Relaxed crystal structures

KZnSb (P-6m2), relaxed in HSE06:
{"group": "P-6m2", "cell": {"a": 4.536, "c": 5.404}, "sites": [["K", "1a", 0, 0, 0], ["Zn", "1d", "1/3", "2/3", 0.5], ["Sb", "1f", "2/3", "1/3", 0.5]]}

BaZnSi (P63/mmc), relaxed in HSE06:
{"group": "P6_3/mmc", "cell": {"a": 4.393, "c": 9.746}, "sites": [["Ba", "2a", 0, 0, 0], ["Zn", "2d", "1/3", "2/3", 0.75], ["Si", "2c", "1/3", "2/3", 0.25]]}

MgZnSb (P-3m1), relaxed in HSE06:
{"group": "P-3m1", "cell": {"a": 4.597, "c": 8.757}, "sites": [["Mg", "2d", "1/3", "2/3", 0.6068], ["Zn", "2c", 0, 0, 0.1372], ["Sb", "2d", "1/3", "2/3", 0.2731]]}

NaZnSb (P-6m2), relaxed in HSE06:
{"group": "P-6m2", "cell": {"a": 4.471, "c": 4.846}, "sites": [["Na", "1a", 0, 0, 0], ["Zn", "1d", "1/3", "2/3", 0.5], ["Sb", "1f", "2/3", "1/3", 0.5]]}

NaZnAs (P-6m2), relaxed in HSE06:
{"group": "P-6m2", "cell": {"a": 4.162, "c": 4.616}, "sites": [["Na", "1a", 0, 0, 0], ["Zn", "1d", "1/3", "2/3", 0.5], ["As", "1f", "2/3", "1/3", 0.5]]}
